Relaxed crystal structures

AlSn3Sb3 (P63/mmc), relaxed in r2SCAN+rVV10:
{"group": "P6_3/mmc", "cell": {"a": 8.715, "c": 6.234}, "sites": [["Al", "2a", 0, 0, 0], ["Sn", "6h", 0.4619, 0.9238, 0.25], ["Sb", "6h", 0.8446, 0.6892, 0.25]]}

AlSn3Sb3 (P3m1), relaxed in r2SCAN+rVV10:
{"group": "P3m1", "cell": {"a": 4.384, "c": 12.481}, "sites": [["Sb", "1a", 0, 0, 0], ["Al", "1b", "1/3", "2/3", 0.0781], ["Sb", "1b", "1/3", "2/3", 0.2915], ["Sn", "1c", "2/3", "1/3", 0.4029], ["Sn", "1a", 0, 0, 0.5676], ["Sb", "1b", "1/3", "2/3", 0.6958], ["Sn", "1c", "2/3", "1/3", 0.832]]}

AlSn3Sb3 (P-3m1), relaxed in r2SCAN+rVV10:
{"group": "P-3m1", "cell": {"a": 4.448, "c": 26.895}, "sites": [["Sn", "2d", "1/3", "2/3", 0.0196], ["Sn", "2d", "1/3", "2/3", 0.1259], ["Sb", "2c", 0, 0, 0.1722], ["Al", "2c", 0, 0, 0.2739], ["Sb", "2d", "2/3", "1/3", 0.3015], ["Sb", "2d", "1/3", "2/3", 0.4001], ["Sn", "2c", 0, 0, 0.4473]]}

SnSb (P-3m1), relaxed in r2SCAN+rVV10:
{"group": "P-3m1", "cell": {"a": 4.428, "c": 7.82}, "sites": [["Sn", "2c", 0, 0, 0.1811], ["Sb", "2d", "1/3", "2/3", 0.3455]]}

AlSn3Sb3 (P3m1), relaxed in r2SCAN+rVV10:
{"group": "P3m1", "cell": {"a": 4.357, "c": 136.204}, "sites": [["Sb", "1a", 0, 0, 0], ["Al", "1b", "1/3", "2/3", 0.0075], ["Sb", "1b", "1/3", "2/3", 0.0271], ["Al", "1c", "2/3", "1/3", 0.0336], ["Sb", "1c", "2/3", "1/3", 0.0532], ["Al", "1a", 0, 0, 0.0597], ["Sb", "1a", 0, 0, 0.0793], ["Al", "1b", "1/3", "2/3", 0.0858], ["Sb", "1b", "1/3", "2/3", 0.1054], ["Al", "1c", "2/3", "1/3", 0.1119], ["Sb", "1c", "2/3", "1/3", 0.1315], ["Al", "1a", 0, 0, 0.138], ["Sb", "1a", 0, 0, 0.1576], ["Al", "1b", "1/3", "2/3", 0.1641], ["Sb", "1b", "1/3", "2/3", 0.1837], ["Al", "1c", "2/3", "1/3", 0.1902], ["Sb", "1c", "2/3", "1/3", 0.2098], ["Al", "1a", 0, 0, 0.2163], ["Sb", "1a", 0, 0, 0.2359], ["Al", "1b", "1/3", "2/3", 0.2424], ["Sb", "1b", "1/3", "2/3", 0.262], ["Al", "1c", "2/3", "1/3", 0.2685], ["Sb", "1c", "2/3", "1/3", 0.288], ["Sn", "1a", 0, 0, 0.2984], ["Sn", "1b", "1/3", "2/3", 0.3137], ["Sb", "1c", "2/3", "1/3", 0.3253], ["Sn", "1a", 0, 0, 0.3387], ["Sb", "1b", "1/3", "2/3", 0.352], ["Sn", "1c", "2/3", "1/3", 0.3637], ["Sn", "1a", 0, 0, 0.3782], ["Sb", "1b", "1/3", "2/3", 0.3899], ["Sn", "1c", "2/3", "1/3", 0.4033], ["Sb", "1a", 0, 0, 0.4166], ["Sn", "1b", "1/3", "2/3", 0.4284], ["Sn", "1c", "2/3", "1/3", 0.4428], ["Sb", "1a", 0, 0, 0.4546], ["Sn", "1b", "1/3", "2/3", 0.4679], ["Sb", "1c", "2/3", "1/3", 0.4812], ["Sn", "1a", 0, 0, 0.493], ["Sn", "1b", "1/3", "2/3", 0.5074], ["Sb", "1c", "2/3", "1/3", 0.5192], ["Sn", "1a", 0, 0, 0.5325], ["Sb", "1b", "1/3", "2/3", 0.5458], ["Sn", "1c", "2/3", "1/3", 0.5577], ["Sn", "1a", 0, 0, 0.572], ["Sb", "1b", "1/3", "2/3", 0.5839], ["Sn", "1c", "2/3", "1/3", 0.5972], ["Sb", "1a", 0, 0, 0.6105], ["Sn", "1b", "1/3", "2/3", 0.6223], ["Sn", "1c", "2/3", "1/3", 0.6367], ["Sb", "1a", 0, 0, 0.6485], ["Sn", "1b", "1/3", "2/3", 0.6618], ["Sb", "1c", "2/3", "1/3", 0.6751], ["Sn", "1a", 0, 0, 0.6869], ["Sn", "1b", "1/3", "2/3", 0.7013], ["Sb", "1c", "2/3", "1/3", 0.7131], ["Sn", "1a", 0, 0, 0.7264], ["Sb", "1b", "1/3", "2/3", 0.7397], ["Sn", "1c", "2/3", "1/3", 0.7516], ["Sn", "1a", 0, 0, 0.7659], ["Sb", "1b", "1/3", "2/3", 0.7778], ["Sn", "1c", "2/3", "1/3", 0.7911], ["Sb", "1a", 0, 0, 0.8044], ["Sn", "1b", "1/3", "2/3", 0.8162], ["Sn", "1c", "2/3", "1/3", 0.8305], ["Sb", "1a", 0, 0, 0.8424], ["Sn", "1b", "1/3", "2/3", 0.8556], ["Sb", "1c", "2/3", "1/3", 0.8691], ["Sn", "1a", 0, 0, 0.8809], ["Sn", "1b", "1/3", "2/3", 0.8951], ["Sb", "1c", "2/3", "1/3", 0.9071], ["Sn", "1a", 0, 0, 0.9202], ["Sb", "1b", "1/3", "2/3", 0.9338], ["Sn", "1c", "2/3", "1/3", 0.9454], ["Sn", "1a", 0, 0, 0.9598], ["Sb", "1b", "1/3", "2/3", 0.9719], ["Sn", "1c", "2/3", "1/3", 0.9845]]}

AlSn3Sb3 (R3m), relaxed in r2SCAN+rVV10:
{"group": "R3m", "cell": {"a": 4.373, "c": 39.702}, "sites": [["Sb", "3a", 0, 0, 0], ["Al", "3a", 0, 0, 0.3552], ["Sb", "3a", 0, 0, 0.4225], ["Sn", "3a", 0, 0, 0.7917], ["Sn", "3a", 0, 0, 0.1755], ["Sb", "3a", 0, 0, 0.5518], ["Sn", "3a", 0, 0, 0.9256]]}

AlSn3Sb3 (Pnma), relaxed in r2SCAN+rVV10:
{"group": "Pnma", "cell": {"a": 12.122, "b": 4.499, "c": 14.631}, "sites": [["Sn", "4c", 0.2749, 0.25, 0.2856], ["Sn", "4c", 0.5713, 0.25, 0.3847], ["Sn", "4c", 0.3541, 0.25, 0.9943], ["Al", "4c", 0.5662, 0.25, 0.785], ["Sb", "4c", 0.6185, 0.25, 0.6011], ["Sb", "4c", 0.7478, 0.25, 0.8939], ["Sb", "4c", 0.041, 0.25, 0.3438]]}

AlSn3Sb3 (P3m1), relaxed in r2SCAN+rVV10:
{"group": "P3m1", "cell": {"a": 4.36, "c": 138.484}, "sites": [["Sb", "1a", 0, 0, 0], ["Al", "1b", "1/3", "2/3", 0.0063], ["Sb", "1b", "1/3", "2/3", 0.0255], ["Al", "1c", "2/3", "1/3", 0.032], ["Sb", "1c", "2/3", "1/3", 0.0512], ["Al", "1a", 0, 0, 0.0576], ["Sb", "1a", 0, 0, 0.0768], ["Al", "1b", "1/3", "2/3", 0.0833], ["Sb", "1b", "1/3", "2/3", 0.1025], ["Al", "1c", "2/3", "1/3", 0.1089], ["Sb", "1c", "2/3", "1/3", 0.1281], ["Al", "1a", 0, 0, 0.1346], ["Sb", "1a", 0, 0, 0.1538], ["Al", "1b", "1/3", "2/3", 0.1602], ["Sb", "1b", "1/3", "2/3", 0.1794], ["Al", "1c", "2/3", "1/3", 0.1859], ["Sb", "1c", "2/3", "1/3", 0.2051], ["Al", "1a", 0, 0, 0.2115], ["Sb", "1a", 0, 0, 0.2307], ["Al", "1b", "1/3", "2/3", 0.2372], ["Sb", "1b", "1/3", "2/3", 0.2564], ["Al", "1c", "2/3", "1/3", 0.2628], ["Sb", "1c", "2/3", "1/3", 0.282], ["Sn", "1a", 0, 0, 0.2923], ["Sn", "1b", "1/3", "2/3", 0.3077], ["Sb", "1c", "2/3", "1/3", 0.3188], ["Sn", "1a", 0, 0, 0.3332], ["Sb", "1b", "1/3", "2/3", 0.3451], ["Sn", "1c", "2/3", "1/3", 0.3583], ["Sb", "1a", 0, 0, 0.3711], ["Sn", "1b", "1/3", "2/3", 0.3832], ["Sb", "1c", "2/3", "1/3", 0.3972], ["Sn", "1a", 0, 0, 0.4086], ["Sn", "1b", "1/3", "2/3", 0.4231], ["Sb", "1c", "2/3", "1/3", 0.4345], ["Sn", "1a", 0, 0, 0.4484], ["Sb", "1b", "1/3", "2/3", 0.4605], ["Sn", "1c", "2/3", "1/3", 0.4734], ["Sb", "1a", 0, 0, 0.4864], ["Sn", "1b", "1/3", "2/3", 0.4984], ["Sb", "1c", "2/3", "1/3", 0.5124], ["Sn", "1a", 0, 0, 0.5238], ["Sn", "1b", "1/3", "2/3", 0.5383], ["Sb", "1c", "2/3", "1/3", 0.5497], ["Sn", "1a", 0, 0, 0.5637], ["Sb", "1b", "1/3", "2/3", 0.5757], ["Sn", "1c", "2/3", "1/3", 0.5887], ["Sb", "1a", 0, 0, 0.6016], ["Sn", "1b", "1/3", "2/3", 0.6136], ["Sb", "1c", "2/3", "1/3", 0.6275], ["Sn", "1a", 0, 0, 0.639], ["Sn", "1b", "1/3", "2/3", 0.6535], ["Sb", "1c", "2/3", "1/3", 0.6649], ["Sn", "1a", 0, 0, 0.6789], ["Sb", "1b", "1/3", "2/3", 0.6909], ["Sn", "1c", "2/3", "1/3", 0.7039], ["Sb", "1a", 0, 0, 0.7168], ["Sn", "1b", "1/3", "2/3", 0.7288], ["Sb", "1c", "2/3", "1/3", 0.7428], ["Sn", "1a", 0, 0, 0.7542], ["Sn", "1b", "1/3", "2/3", 0.7687], ["Sb", "1c", "2/3", "1/3", 0.7801], ["Sn", "1a", 0, 0, 0.7939], ["Sb", "1b", "1/3", "2/3", 0.8062], ["Sn", "1c", "2/3", "1/3", 0.8188], ["Sb", "1a", 0, 0, 0.8322], ["Sn", "1b", "1/3", "2/3", 0.8438], ["Sb", "1c", "2/3", "1/3", 0.8585], ["Sn", "1a", 0, 0, 0.8693], ["Sb", "1b", "1/3", "2/3", 0.885], ["Sn", "1c", "2/3", "1/3", 0.8949], ["Sn", "1c", "2/3", "1/3", 0.9153], ["Sn", "1a", 0, 0, 0.9232], ["Sn", "1a", 0, 0, 0.9436], ["Sn", "1c", "2/3", "1/3", 0.9514], ["Sn", "1c", "2/3", "1/3", 0.9717], ["Sn", "1a", 0, 0, 0.9795]]}

AlSn3Sb3 (P-3m1), relaxed in r2SCAN+rVV10:
{"group": "P-3m1", "cell": {"a": 4.386, "c": 50.521}, "sites": [["Al", "2c", 0, 0, 0.0839], ["Al", "2d", "1/3", "2/3", 0.154], ["Sn", "2c", 0, 0, 0.2343], ["Sn", "2c", 0, 0, 0.345], ["Sn", "2d", "1/3", "2/3", 0.412], ["Sn", "2d", "1/3", "2/3", 0.5199], ["Sn", "2d", "1/3", "2/3", 0.7238], ["Sn", "2d", "1/3", "2/3", 0.9895], ["Sb", "2c", 0, 0, 0.1362], ["Sb", "2c", 0, 0, 0.4493], ["Sb", "2d", "1/3", "2/3", 0.2063], ["Sb", "2d", "1/3", "2/3", 0.3062], ["Sb", "2d", "1/3", "2/3", 0.6221], ["Sb", "2d", "1/3", "2/3", 0.9336]]}
